Relaxed surfaces of Cu3TiO4 (P2/m)

Miller indices refer to the conventional cell with roughly a = 5.5 Å, b = 3.0 Å, c = 6.0 Å, beta = 108.8°. A slab's termination, or an adsorbate's site, needn't be the most stable one. Unless it was free, the lattice is the bulk crystal's, which may come from another functional.

A (11-1) slab with N added as an adsorbate (36 Cu, 1 N, 48 O and 12 Ti atoms, net moment 1 μB), relaxed in RPBE with the first 56 atoms held:
97
Lattice="11.9549 0 0 -0.0633 12.9629 0 0 0 21.2354" pbc="T T F"
O 10.149 2.895 6.059
O 4.236 6.098 6.076
O 10.117 9.376 6.059
O 4.205 12.579 6.076
O 10.246 6.392 6.335
O 10.215 12.873 6.335
O 4.212 3.161 6.36
O 4.18 9.642 6.36
Ti 9.244 1.391 6.8
Cu 11.838 3.19 6.81
Cu 9.256 4.578 6.797
Cu 5.931 6.449 6.752
Ti 9.212 7.872 6.8
Cu 11.806 9.671 6.81
Cu 9.224 11.059 6.797
Cu 5.899 12.93 6.752
Cu 0.132 0.018 6.856
Cu 3.388 1.329 6.89
Cu 6.038 3.279 6.909
Ti 3.303 4.706 6.884
Cu 0.101 6.499 6.856
Cu 3.357 7.81 6.89
Cu 6.006 9.761 6.909
Ti 3.272 11.187 6.884
O 7.686 0.381 7.263
O 1.907 6.446 7.293
O 7.654 6.862 7.263
O 1.875 12.927 7.293
O 7.846 3.271 7.356
O 7.814 9.753 7.356
O 1.588 3.587 7.476
O 1.556 10.069 7.476
O 9.545 1.48 8.654
O 3.535 4.689 8.711
O 9.514 7.962 8.654
O 3.503 11.17 8.711
O 3.371 1.823 8.819
O 9.339 5.049 8.814
O 3.339 8.304 8.819
O 9.307 11.531 8.814
Cu 2.226 0.224 9.338
Ti 2.032 3.463 9.326
Cu 2.195 6.705 9.338
Ti 2 9.944 9.326
Ti 8.363 0.191 9.41
Cu 5.197 1.827 9.368
Cu 11.175 1.827 9.368
Cu 8.169 3.43 9.398
Cu 5.182 5.068 9.368
Cu 11.159 5.068 9.368
Ti 8.332 6.672 9.41
Cu 5.166 8.308 9.368
Cu 11.143 8.308 9.368
Cu 8.137 9.912 9.398
Cu 5.15 11.549 9.368
Cu 11.127 11.549 9.368
O 1.005 5.043 9.711
O 7.039 8.191 9.702
O 7.096 1.828 9.819
O 1.047 11.537 9.821
O 6.766 11.995 9.945
O 6.837 5.459 9.986
O 0.836 8.558 9.99
O 0.964 1.997 10.1
O 8.663 0.005 11.271
N 5.034 2.188 11.31
O 2.606 3.757 11.328
O 8.766 6.566 11.331
O 2.626 6.747 11.386
O 2.67 9.571 11.383
O 8.488 10.04 11.4
Cu 6.829 2.689 11.546
O 8.529 3.716 11.461
Cu 10.383 0.356 11.782
Ti 7.16 5.468 11.816
Cu 10.565 6.656 11.827
Cu 4.428 6.833 11.825
Ti 1.217 8.412 11.824
Cu 4.431 9.791 11.816
Ti 7.017 11.714 11.797
Cu 10.358 3.626 11.911
Cu 4.363 3.916 11.903
Cu 7.23 8.604 11.891
Cu 10.258 9.817 11.895
Cu 1.406 5.218 11.978
Ti 1.188 2.042 12.081
O 6.227 6.946 12.418
O 6.125 10.14 12.422
Cu 0.168 11.607 12.435
O 0.134 0.538 12.453
Cu 4.45 0.889 12.535
O 0.194 3.605 12.524
O 0.34 6.81 12.467
O 0.076 9.723 12.536
O 6.148 4.105 12.675
O 5.971 12.842 12.653
O 2.71 1.41 12.823

A (11-1) slab with N added as an adsorbate (36 Cu, 1 N, 48 O and 12 Ti atoms, net moment 0.3 μB), relaxed in RPBE with the first 56 atoms held:
97
Lattice="11.9549 0 0 -0.0633 12.9629 0 0 0 21.2354" pbc="T T F"
O 10.149 2.895 6.059
O 4.236 6.098 6.076
O 10.117 9.376 6.059
O 4.205 12.579 6.076
O 10.246 6.392 6.335
O 10.215 12.873 6.335
O 4.212 3.161 6.36
O 4.18 9.642 6.36
Ti 9.244 1.391 6.8
Cu 11.838 3.19 6.81
Cu 9.256 4.578 6.797
Cu 5.931 6.449 6.752
Ti 9.212 7.872 6.8
Cu 11.806 9.671 6.81
Cu 9.224 11.059 6.797
Cu 5.899 12.93 6.752
Cu 0.132 0.018 6.856
Cu 3.388 1.329 6.89
Cu 6.038 3.279 6.909
Ti 3.303 4.706 6.884
Cu 0.101 6.499 6.856
Cu 3.357 7.81 6.89
Cu 6.006 9.761 6.909
Ti 3.272 11.187 6.884
O 7.686 0.381 7.263
O 1.907 6.446 7.293
O 7.654 6.862 7.263
O 1.875 12.927 7.293
O 7.846 3.271 7.356
O 7.814 9.753 7.356
O 1.588 3.587 7.476
O 1.556 10.069 7.476
O 9.545 1.48 8.654
O 3.535 4.689 8.711
O 9.514 7.962 8.654
O 3.503 11.17 8.711
O 3.371 1.823 8.819
O 9.339 5.049 8.814
O 3.339 8.304 8.819
O 9.307 11.531 8.814
Cu 2.226 0.224 9.338
Ti 2.032 3.463 9.326
Cu 2.195 6.705 9.338
Ti 2 9.944 9.326
Ti 8.363 0.191 9.41
Cu 5.197 1.827 9.368
Cu 11.175 1.827 9.368
Cu 8.169 3.43 9.398
Cu 5.182 5.068 9.368
Cu 11.159 5.068 9.368
Ti 8.332 6.672 9.41
Cu 5.166 8.308 9.368
Cu 11.143 8.308 9.368
Cu 8.137 9.912 9.398
Cu 5.15 11.549 9.368
Cu 11.127 11.549 9.368
O 7.024 1.75 9.673
O 0.979 11.557 9.691
O 1.065 5.1 9.888
O 7.038 8.349 9.887
O 0.872 2.102 9.968
O 6.823 5.489 9.971
O 6.917 11.765 10.037
O 0.857 8.64 10.194
O 8.856 0.452 11.186
O 2.689 3.171 11.32
O 8.707 6.492 11.284
O 2.577 10.279 11.32
O 2.748 0.277 11.354
O 8.543 3.577 11.411
Cu 0.608 5.954 11.495
Cu 4.566 0.344 11.817
Cu 10.644 0.305 11.797
Ti 1.227 1.993 11.842
Cu 4.451 3.032 11.801
Cu 6.376 8.511 11.806
Cu 4.343 10.305 11.814
Cu 7.414 2.01 11.861
Cu 10.31 3.332 11.911
Ti 7.218 5.318 11.872
Cu 10.319 7.002 11.972
Cu 1.517 11.803 12.004
Ti 7.204 11.756 11.976
Ti 1.245 8.769 12.198
N 6.17 3.524 12.258
O 6.08 10.327 12.406
O 0.448 0.329 12.462
O 6.362 0.412 12.461
O 0.074 3.14 12.531
O 6.087 6.671 12.451
O 8.754 11.035 12.518
O 0.043 7.359 12.619
Cu 10.538 10.709 12.633
Cu 4.364 7.334 12.74
O 0.4 10.374 12.801
O 2.711 8.053 12.92
O 6.545 4.135 13.369

A (11-1) slab (36 Cu, 48 O and 12 Ti atoms, net moment 0.8 μB), relaxed in RPBE with the first 56 atoms held:
96
Lattice="11.9549 0 0 -0.0633 12.9629 0 0 0 21.2354" pbc="T T F"
O 10.149 2.895 6.059
O 4.236 6.098 6.076
O 10.117 9.376 6.059
O 4.205 12.579 6.076
O 10.246 6.392 6.335
O 10.215 12.873 6.335
O 4.212 3.161 6.36
O 4.18 9.642 6.36
Ti 9.244 1.391 6.8
Cu 11.838 3.19 6.81
Cu 9.256 4.578 6.797
Cu 5.931 6.449 6.752
Ti 9.212 7.872 6.8
Cu 11.806 9.671 6.81
Cu 9.224 11.059 6.797
Cu 5.899 12.93 6.752
Cu 0.132 0.018 6.856
Cu 3.388 1.329 6.89
Cu 6.038 3.279 6.909
Ti 3.303 4.706 6.884
Cu 0.101 6.499 6.856
Cu 3.357 7.81 6.89
Cu 6.006 9.761 6.909
Ti 3.272 11.187 6.884
O 7.686 0.381 7.263
O 1.907 6.446 7.293
O 7.654 6.862 7.263
O 1.875 12.927 7.293
O 7.846 3.271 7.356
O 7.814 9.753 7.356
O 1.588 3.587 7.476
O 1.556 10.069 7.476
O 9.545 1.48 8.654
O 3.535 4.689 8.711
O 9.514 7.962 8.654
O 3.503 11.17 8.711
O 3.371 1.823 8.819
O 9.339 5.049 8.814
O 3.339 8.304 8.819
O 9.307 11.531 8.814
Cu 2.226 0.224 9.338
Ti 2.032 3.463 9.326
Cu 2.195 6.705 9.338
Ti 2 9.944 9.326
Ti 8.363 0.191 9.41
Cu 5.197 1.827 9.368
Cu 11.175 1.827 9.368
Cu 8.169 3.43 9.398
Cu 5.182 5.068 9.368
Cu 11.159 5.068 9.368
Ti 8.332 6.672 9.41
Cu 5.166 8.308 9.368
Cu 11.143 8.308 9.368
Cu 8.137 9.912 9.398
Cu 5.15 11.549 9.368
Cu 11.127 11.549 9.368
O 7.022 1.756 9.694
O 0.979 11.554 9.692
O 1.066 5.105 9.887
O 6.83 5.461 9.904
O 7.031 8.337 9.89
O 0.876 2.101 9.968
O 6.918 11.761 10.032
O 0.858 8.63 10.185
O 8.872 0.46 11.175
O 2.75 0.286 11.35
O 2.709 3.181 11.302
O 8.646 6.452 11.273
O 2.577 10.268 11.32
O 8.536 3.591 11.41
Cu 0.574 5.946 11.494
Ti 7.077 5.173 11.737
Cu 4.566 0.349 11.8
Cu 10.654 0.301 11.788
Ti 1.257 1.999 11.837
Cu 4.475 3.333 11.765
Cu 6.373 8.409 11.841
Cu 4.35 10.26 11.796
Cu 7.38 2.007 11.892
Cu 10.313 3.379 11.893
Cu 10.267 6.969 11.933
Ti 7.183 11.72 11.97
Cu 1.523 11.802 12.001
Ti 1.223 8.747 12.179
O 6.185 3.647 12.36
O 6.094 10.257 12.374
O 0.457 0.337 12.455
O 6.352 0.381 12.455
O 0.078 3.142 12.5
O 6.067 6.55 12.471
O 8.749 11.042 12.519
O -0.016 7.368 12.59
Cu 10.535 10.717 12.622
Cu 4.337 7.238 12.709
O 0.397 10.369 12.783
O 2.686 7.98 12.856

A (11-1) slab (36 Cu, 48 O and 12 Ti atoms), relaxed in r2SCAN+U with the first 32 atoms held:
96
Lattice="11.8304 0 0 -0.004 12.4463 0 0 0 20.9906" pbc="T T F"
O 2.787 3.118 8.599
O 8.697 6.222 8.614
O 2.785 9.342 8.599
O 8.695 12.445 8.614
O 2.64 0.27 8.711
O 8.551 3.393 8.716
O 2.638 6.494 8.711
O 8.549 9.617 8.716
Cu 7.387 1.846 9.24
Ti 7.348 4.958 9.244
Cu 7.385 8.07 9.24
Ti 7.346 11.182 9.244
Cu 4.427 0.284 9.251
Cu 10.342 0.284 9.251
Ti 1.503 1.834 9.257
Cu 4.426 3.396 9.251
Cu 10.341 3.396 9.251
Cu 1.464 4.946 9.261
Cu 4.425 6.508 9.251
Cu 10.34 6.508 9.251
Ti 1.501 8.057 9.257
Cu 4.424 9.619 9.251
Cu 10.339 9.619 9.251
Cu 1.462 11.169 9.261
O 6.214 0.298 9.791
O 0.3 3.398 9.786
O 6.212 6.522 9.791
O 0.298 9.622 9.786
O 0.155 0.57 9.888
O 6.065 3.674 9.902
O 0.153 6.793 9.888
O 6.063 9.897 9.902
O 9.337 1.572 6.195
O 3.367 1.819 6.203
O 3.366 4.831 6.231
O 9.241 4.801 6.237
O 9.335 7.796 6.194
O 3.365 8.041 6.203
O 9.24 11.024 6.237
O 3.363 11.054 6.231
Cu 2.203 0.183 6.659
Cu 8.182 3.18 6.686
Cu 2.201 6.407 6.658
Cu 8.18 9.402 6.684
Ti 8.366 0.125 6.802
Cu 5.137 1.73 6.788
Cu 11.032 1.772 6.839
Ti 2.44 3.321 6.789
Cu 11.017 4.758 6.811
Ti 8.362 6.349 6.802
Cu 5.134 7.95 6.785
Cu 11.03 7.996 6.839
Ti 2.437 9.544 6.789
Cu 11.014 10.98 6.812
Cu 5.058 5.008 6.89
Cu 5.055 11.233 6.889
O 6.953 1.692 7.149
O 6.95 7.913 7.145
O 0.995 4.787 7.157
O 0.992 11.011 7.16
O 0.98 1.86 7.27
O 6.83 5.058 7.335
O 0.977 8.084 7.271
O 6.828 11.281 7.334
O 2.019 1.74 11.171
O 7.874 4.929 11.231
O 2.019 7.961 11.169
O 7.871 11.153 11.231
O 7.858 2.004 11.344
O 7.856 8.228 11.342
O 1.903 5.101 11.358
O 1.9 11.323 11.357
Cu 3.794 1.785 11.614
Cu 3.792 8.008 11.612
Ti 0.489 0.436 11.7
Cu 9.667 2.031 11.692
Ti 6.412 3.471 11.713
Cu 9.653 5.01 11.659
Cu 3.718 5.065 11.718
Ti 0.489 6.659 11.699
Cu 9.665 8.253 11.691
Ti 6.411 9.695 11.713
Cu 9.65 11.235 11.66
Cu 3.716 11.287 11.717
Cu 6.653 0.386 11.844
Cu 0.678 3.604 11.823
Cu 6.651 6.609 11.843
Cu 0.674 9.827 11.82
O 5.487 1.961 12.271
O 11.442 1.982 12.269
O 5.487 4.974 12.3
O 11.349 5.207 12.301
O 5.485 8.185 12.27
O 11.44 8.205 12.268
O 5.486 11.198 12.299
O 11.345 11.432 12.303

A (11-1) slab (36 Cu, 48 O and 12 Ti atoms), relaxed in r2SCAN+U with the first 32 atoms held:
96
Lattice="11.8304 0 0 -0.004 12.4463 0 0 0 20.9906" pbc="T T F"
O 9.337 1.572 6.191
O 3.367 1.819 6.2
O 3.366 4.831 6.227
O 9.241 4.801 6.233
O 9.335 7.796 6.191
O 3.365 8.041 6.2
O 9.24 11.024 6.233
O 3.363 11.054 6.228
Cu 2.203 0.183 6.655
Cu 8.182 3.18 6.682
Cu 2.201 6.407 6.655
Cu 8.18 9.402 6.68
Ti 8.366 0.125 6.798
Cu 5.137 1.73 6.784
Cu 11.032 1.772 6.836
Ti 2.44 3.321 6.785
Cu 11.017 4.758 6.807
Ti 8.362 6.349 6.799
Cu 5.134 7.95 6.782
Cu 11.03 7.996 6.836
Ti 2.437 9.544 6.785
Cu 11.014 10.98 6.809
Cu 5.058 5.008 6.886
Cu 5.055 11.233 6.886
O 6.953 1.692 7.146
O 6.95 7.913 7.142
O 0.995 4.787 7.154
O 0.992 11.011 7.156
O 0.98 1.86 7.266
O 6.83 5.058 7.331
O 0.977 8.084 7.268
O 6.828 11.281 7.331
O 8.656 0.037 8.631
O 2.734 3.166 8.617
O 8.654 6.261 8.631
O 2.732 9.389 8.616
O 2.577 0.292 8.904
O 8.48 3.42 8.89
O 2.574 6.515 8.904
O 8.477 9.642 8.889
Cu 4.38 0.296 9.231
Cu 10.3 0.273 9.239
Ti 1.444 1.838 9.236
Cu 7.35 1.841 9.231
Cu 4.38 3.379 9.233
Cu 10.287 3.391 9.212
Cu 1.416 4.935 9.221
Ti 7.316 4.97 9.239
Cu 4.378 6.519 9.231
Cu 10.298 6.496 9.239
Ti 1.442 8.061 9.237
Cu 7.347 8.064 9.23
Cu 4.377 9.604 9.235
Cu 10.285 9.613 9.212
Cu 1.413 11.158 9.221
Ti 7.314 11.192 9.238
O 0.263 3.36 9.541
O 0.26 9.582 9.541
O 6.183 0.289 9.581
O 6.181 6.513 9.582
O 0.133 0.495 9.801
O 6.036 3.61 9.817
O 0.132 6.717 9.801
O 6.034 9.832 9.816
O 1.848 1.837 11.219
O 7.75 4.953 11.237
O 1.846 8.061 11.219
O 7.748 11.175 11.236
O 7.745 1.965 11.341
O 1.825 5.062 11.326
O 7.743 8.189 11.342
O 1.823 11.285 11.325
Ti 0.385 0.308 11.629
Cu 3.643 1.848 11.602
Ti 6.304 3.427 11.645
Cu 9.547 4.954 11.6
Ti 0.383 6.531 11.629
Cu 3.641 8.071 11.602
Ti 6.302 9.65 11.645
Cu 9.546 11.176 11.599
Cu 9.551 1.915 11.671
Cu 3.629 5.015 11.672
Cu 9.549 8.138 11.671
Cu 3.627 11.237 11.67
Cu 6.533 0.349 11.774
Cu 0.619 3.456 11.753
Cu 6.531 6.573 11.775
Cu 0.617 9.679 11.753
O 11.314 1.829 12.216
O 5.364 1.924 12.191
O 5.388 4.943 12.229
O 11.274 5.028 12.17
O 5.361 8.146 12.191
O 11.312 8.052 12.215
O 5.386 11.166 12.228
O 11.272 11.251 12.169

A (11-1) slab with H added as an adsorbate (36 Cu, 1 H, 48 O and 12 Ti atoms, net moment 1 μB), relaxed in r2SCAN+U with the first 32 atoms held:
97
Lattice="11.8304 0 0 -0.004 12.4463 0 0 0 20.9906" pbc="T T F"
O 9.337 1.572 6.191
O 3.367 1.819 6.2
O 3.366 4.831 6.227
O 9.241 4.801 6.233
O 9.335 7.796 6.191
O 3.365 8.041 6.2
O 9.24 11.024 6.233
O 3.363 11.054 6.228
Cu 2.203 0.183 6.655
Cu 8.182 3.18 6.682
Cu 2.201 6.407 6.655
Cu 8.18 9.402 6.68
Ti 8.366 0.125 6.798
Cu 5.137 1.73 6.784
Cu 11.032 1.772 6.836
Ti 2.44 3.321 6.785
Cu 11.017 4.758 6.807
Ti 8.362 6.349 6.799
Cu 5.134 7.95 6.782
Cu 11.03 7.996 6.836
Ti 2.437 9.544 6.785
Cu 11.014 10.98 6.809
Cu 5.058 5.008 6.886
Cu 5.055 11.233 6.886
O 6.953 1.692 7.146
O 6.95 7.913 7.142
O 0.995 4.787 7.154
O 0.992 11.011 7.156
O 0.98 1.86 7.266
O 6.83 5.058 7.331
O 0.977 8.084 7.268
O 6.828 11.281 7.331
O 8.744 0.019 8.628
O 2.692 3.219 8.639
O 8.682 6.255 8.627
O 2.652 9.446 8.673
O 2.614 0.283 8.941
O 8.472 3.422 8.87
O 8.496 9.643 8.912
O 2.564 6.526 8.953
Cu 4.421 0.348 9.216
Cu 7.383 1.843 9.233
Cu 4.373 3.328 9.211
Cu 10.278 3.393 9.195
Cu 1.388 4.932 9.181
Ti 7.297 4.973 9.234
Cu 4.367 6.548 9.242
Ti 1.303 8.028 9.183
Cu 7.352 8.061 9.225
Cu 4.372 9.536 9.159
Cu 1.405 11.165 9.233
Ti 7.341 11.197 9.232
Cu 10.421 0.119 9.312
Ti 1.418 1.817 9.297
Cu 10.328 6.399 9.307
Cu 10.302 9.593 9.327
O 0.237 3.374 9.538
O 6.223 0.308 9.579
O 6.17 6.513 9.565
O 0.289 9.552 9.67
O 6.015 3.619 9.826
O 5.987 9.886 9.84
O 0.302 0.256 9.937
O 0.197 6.536 9.877
O 1.927 2.094 11.111
O 7.753 4.953 11.194
O 1.94 7.98 11.247
O 7.745 11.195 11.21
O 7.796 1.99 11.332
O 7.742 8.138 11.26
Cu 3.694 1.923 11.619
Cu 9.522 4.861 11.587
Cu 3.764 7.937 11.637
Cu 9.608 1.97 11.684
Ti 6.334 3.417 11.65
Cu 9.507 7.885 11.671
H 1.556 8.775 11.654
Ti 6.324 9.677 11.655
Cu 9.493 11.355 11.652
Cu 6.586 0.361 11.796
O 1.89 5.149 11.831
Ti 0.398 6.302 11.76
Cu 6.574 6.566 11.791
Ti 0.494 0.334 11.896
Cu 0.689 3.455 11.854
Cu 3.702 5.069 11.982
O 5.418 1.92 12.231
O 11.212 4.87 12.223
O 11.37 1.92 12.264
O 5.493 4.942 12.326
O 5.448 8.153 12.251
Cu 11.234 9.588 12.344
O 11.17 11.407 12.349
Cu 3.755 11.688 12.341
O 11.245 7.761 12.378
O 5.497 11.172 12.366
O 2.036 12.163 12.461

A (11-1) slab with H added as an adsorbate (36 Cu, 1 H, 48 O and 12 Ti atoms, net moment 1 μB), relaxed in r2SCAN+U with the first 32 atoms held:
97
Lattice="11.8304 0 0 -0.004 12.4463 0 0 0 20.9906" pbc="T T F"
O 9.337 1.572 6.191
O 3.367 1.819 6.2
O 3.366 4.831 6.227
O 9.241 4.801 6.233
O 9.335 7.796 6.191
O 3.365 8.041 6.2
O 9.24 11.024 6.233
O 3.363 11.054 6.228
Cu 2.203 0.183 6.655
Cu 8.182 3.18 6.682
Cu 2.201 6.407 6.655
Cu 8.18 9.402 6.68
Ti 8.366 0.125 6.798
Cu 5.137 1.73 6.784
Cu 11.032 1.772 6.836
Ti 2.44 3.321 6.785
Cu 11.017 4.758 6.807
Ti 8.362 6.349 6.799
Cu 5.134 7.95 6.782
Cu 11.03 7.996 6.836
Ti 2.437 9.544 6.785
Cu 11.014 10.98 6.809
Cu 5.058 5.008 6.886
Cu 5.055 11.233 6.886
O 6.953 1.692 7.146
O 6.95 7.913 7.142
O 0.995 4.787 7.154
O 0.992 11.011 7.156
O 0.98 1.86 7.266
O 6.83 5.058 7.331
O 0.977 8.084 7.268
O 6.828 11.281 7.331
O 8.763 0.016 8.618
O 8.705 6.257 8.631
O 2.691 9.369 8.649
O 2.67 3.313 8.664
O 2.803 0.476 8.889
O 8.474 3.433 8.861
O 2.63 6.448 8.925
O 8.402 9.591 8.867
Cu 0.296 10.983 9.02
Cu 4.612 0.542 9.198
Cu 4.376 3.376 9.216
Cu 10.257 3.398 9.218
Cu 1.446 4.907 9.215
Ti 7.324 4.983 9.238
Cu 10.399 6.313 9.231
Cu 4.419 6.531 9.232
Cu 7.299 8.058 9.221
Cu 4.384 9.552 9.179
Cu 10.407 0.346 9.31
Cu 7.442 1.867 9.261
Ti 1.333 1.953 9.326
Ti 1.513 7.967 9.264
Cu 10.14 9.324 9.314
Ti 7.367 11.205 9.256
H 2.514 12.099 9.313
O 6.346 0.348 9.643
O 0.206 3.397 9.581
O 6.201 6.519 9.603
O 0.089 9.198 9.687
O 6.03 3.628 9.838
O 0.275 6.371 9.839
O 0.35 0.346 9.851
O 5.974 9.955 9.886
O 1.985 2.118 11.104
O 7.775 4.954 11.201
O 1.832 7.996 11.233
O 7.87 11.153 11.191
O 7.856 2 11.375
O 7.74 8.18 11.355
Cu 9.663 11.06 11.518
Cu 3.748 1.964 11.624
Cu 9.541 4.809 11.597
Cu 3.62 8.026 11.648
Cu 9.672 1.892 11.699
Ti 6.366 3.452 11.663
Ti 0.402 6.261 11.746
Cu 9.529 7.95 11.726
Cu 0.504 9.359 11.715
Ti 6.36 9.674 11.679
Ti 0.536 0.165 11.796
Cu 6.706 0.383 11.849
Cu 6.55 6.602 11.81
Cu 0.721 3.392 11.943
O 1.894 5.104 11.979
O 11.409 11.02 12.036
Cu 3.702 5.055 12.067
O 5.471 1.946 12.247
O 11.229 4.799 12.229
O 5.351 8.205 12.19
O 2.136 12.02 12.217
O 11.437 1.741 12.26
O 5.508 4.971 12.334
O 11.248 7.71 12.346
Cu 3.886 11.648 12.273
O 5.65 11.227 12.43

A (11-1) slab with H added as an adsorbate (36 Cu, 1 H, 48 O and 12 Ti atoms, net moment 1 μB), relaxed in r2SCAN+U with the first 32 atoms held:
97
Lattice="11.8304 0 0 -0.004 12.4463 0 0 0 20.9906" pbc="T T F"
O 9.337 1.572 6.191
O 3.367 1.819 6.2
O 3.366 4.831 6.227
O 9.241 4.801 6.233
O 9.335 7.796 6.191
O 3.365 8.041 6.2
O 9.24 11.024 6.233
O 3.363 11.054 6.228
Cu 2.203 0.183 6.655
Cu 8.182 3.18 6.682
Cu 2.201 6.407 6.655
Cu 8.18 9.402 6.68
Ti 8.366 0.125 6.798
Cu 5.137 1.73 6.784
Cu 11.032 1.772 6.836
Ti 2.44 3.321 6.785
Cu 11.017 4.758 6.807
Ti 8.362 6.349 6.799
Cu 5.134 7.95 6.782
Cu 11.03 7.996 6.836
Ti 2.437 9.544 6.785
Cu 11.014 10.98 6.809
Cu 5.058 5.008 6.886
Cu 5.055 11.233 6.886
O 6.953 1.692 7.146
O 6.95 7.913 7.142
O 0.995 4.787 7.154
O 0.992 11.011 7.156
O 0.98 1.86 7.266
O 6.83 5.058 7.331
O 0.977 8.084 7.268
O 6.828 11.281 7.331
O 2.842 3.15 8.607
O 2.777 9.384 8.618
O 8.631 0.001 8.657
O 8.59 6.4 8.674
O 2.504 0.234 8.883
O 8.693 3.579 8.9
O 2.567 6.523 8.876
O 8.526 9.564 8.91
Cu 6.232 1.67 8.98
Cu 10.32 0.219 9.173
Cu 10.509 3.62 9.199
Cu 4.346 6.517 9.24
Cu 10.293 6.473 9.222
Cu 7.348 8.033 9.218
Ti 1.444 8.072 9.233
Cu 4.464 9.451 9.235
Cu 10.322 9.609 9.211
Cu 1.37 11.149 9.216
Ti 1.505 1.853 9.26
Cu 4.484 3.464 9.314
Cu 1.508 4.957 9.252
Ti 7.216 5.081 9.327
Ti 7.396 11.083 9.262
Cu 4.241 0.008 9.352
H 8.403 2.788 9.377
O 0.421 3.418 9.604
O 6.122 6.552 9.62
O 0.277 9.586 9.557
O 6.018 12.38 9.747
O 0.124 6.725 9.819
O 6.167 9.513 9.844
O 0.084 0.613 9.869
O 6.25 3.472 9.864
O 7.869 5.216 11.128
O 1.971 1.82 11.181
O 1.858 8.061 11.187
O 7.73 11.113 11.237
O 1.817 11.27 11.338
O 1.929 5.097 11.368
Cu 3.763 1.761 11.521
Cu 9.641 5.068 11.621
Ti 0.437 6.548 11.646
Cu 3.622 7.936 11.602
Cu 9.52 11.137 11.64
Cu 6.417 0.058 11.719
Ti 0.442 0.321 11.664
Cu 3.743 5 11.707
Cu 3.603 11.037 11.728
Ti 6.47 3.319 11.811
Cu 0.785 3.485 11.832
Ti 6.308 9.394 11.753
Cu 0.626 9.698 11.787
O 5.507 1.729 12.042
Cu 6.621 6.519 11.956
O 7.8 8.222 11.962
Cu 9.608 8.16 12.046
O 8.064 2.698 12.236
O 11.371 5.043 12.224
O 5.305 7.928 12.243
O 11.256 11.301 12.165
Cu 9.809 2.303 12.275
O 5.504 4.873 12.283
O 11.415 8.07 12.312
O 11.573 1.875 12.416
O 5.317 10.822 12.367

A (11-1) slab with H added as an adsorbate (36 Cu, 1 H, 48 O and 12 Ti atoms, net moment 1 μB), relaxed in r2SCAN+U with the first 32 atoms held:
97
Lattice="11.8304 0 0 -0.004 12.4463 0 0 0 20.9906" pbc="T T F"
O 9.337 1.572 6.191
O 3.367 1.819 6.2
O 3.366 4.831 6.227
O 9.241 4.801 6.233
O 9.335 7.796 6.191
O 3.365 8.041 6.2
O 9.24 11.024 6.233
O 3.363 11.054 6.228
Cu 2.203 0.183 6.655
Cu 8.182 3.18 6.682
Cu 2.201 6.407 6.655
Cu 8.18 9.402 6.68
Ti 8.366 0.125 6.798
Cu 5.137 1.73 6.784
Cu 11.032 1.772 6.836
Ti 2.44 3.321 6.785
Cu 11.017 4.758 6.807
Ti 8.362 6.349 6.799
Cu 5.134 7.95 6.782
Cu 11.03 7.996 6.836
Ti 2.437 9.544 6.785
Cu 11.014 10.98 6.809
Cu 5.058 5.008 6.886
Cu 5.055 11.233 6.886
O 6.953 1.692 7.146
O 6.95 7.913 7.142
O 0.995 4.787 7.154
O 0.992 11.011 7.156
O 0.98 1.86 7.266
O 6.83 5.058 7.331
O 0.977 8.084 7.268
O 6.828 11.281 7.331
O 8.654 0.055 8.629
O 8.725 6.257 8.625
O 2.732 9.334 8.611
O 2.68 3.276 8.666
O 2.61 0.321 8.84
O 8.479 9.63 8.832
O 8.48 3.431 8.925
O 2.585 6.463 8.947
Cu 10.347 0.241 9.089
Cu 4.404 3.375 9.107
Cu 4.406 0.318 9.208
Cu 7.321 1.869 9.22
Cu 1.363 4.934 9.204
Cu 4.395 6.538 9.188
Ti 1.421 8.021 9.218
Cu 7.34 8.065 9.2
Cu 4.372 9.59 9.22
Cu 10.277 9.566 9.172
Cu 1.425 11.138 9.174
Ti 1.496 1.848 9.342
Cu 10.303 3.417 9.294
Ti 7.344 4.998 9.25
Cu 10.393 6.384 9.287
Ti 7.377 11.173 9.252
O 0.235 9.501 9.5
O 6.204 0.296 9.62
O 6.187 6.531 9.557
O 0.129 0.517 9.745
O 0.287 3.386 9.683
O 6.02 9.883 9.787
O 5.97 3.729 9.871
O 0.259 6.53 9.92
O 1.861 1.57 11.223
O 7.749 5.027 11.229
O 1.868 8.14 11.189
O 7.719 8.199 11.247
O 7.816 11.037 11.191
O 1.834 11.205 11.167
O 7.572 2.005 11.316
Ti 0.393 0.276 11.566
Cu 9.521 5.187 11.623
Cu 3.671 8.195 11.623
Cu 9.513 8.212 11.617
Ti 6.306 9.767 11.612
Cu 9.602 11.046 11.573
Cu 3.629 11.247 11.558
Cu 6.332 0.527 11.706
Cu 3.598 1.805 11.671
Cu 9.331 1.754 11.696
Ti 6.248 3.578 11.691
Cu 0.66 9.704 11.715
Ti 0.412 6.742 11.819
Cu 6.561 6.688 11.788
Cu 11.269 3.401 11.935
O 11.325 11.188 12.149
O 11.085 1.57 12.222
O 11.263 5.245 12.225
O 11.255 8.197 12.249
O 5.393 8.271 12.238
O 5.375 11.305 12.156
O 5.24 2.179 12.323
O 5.475 5.138 12.366
Cu 3.737 5.622 12.472
O 1.945 5.959 12.847
H 1.596 5.219 13.358
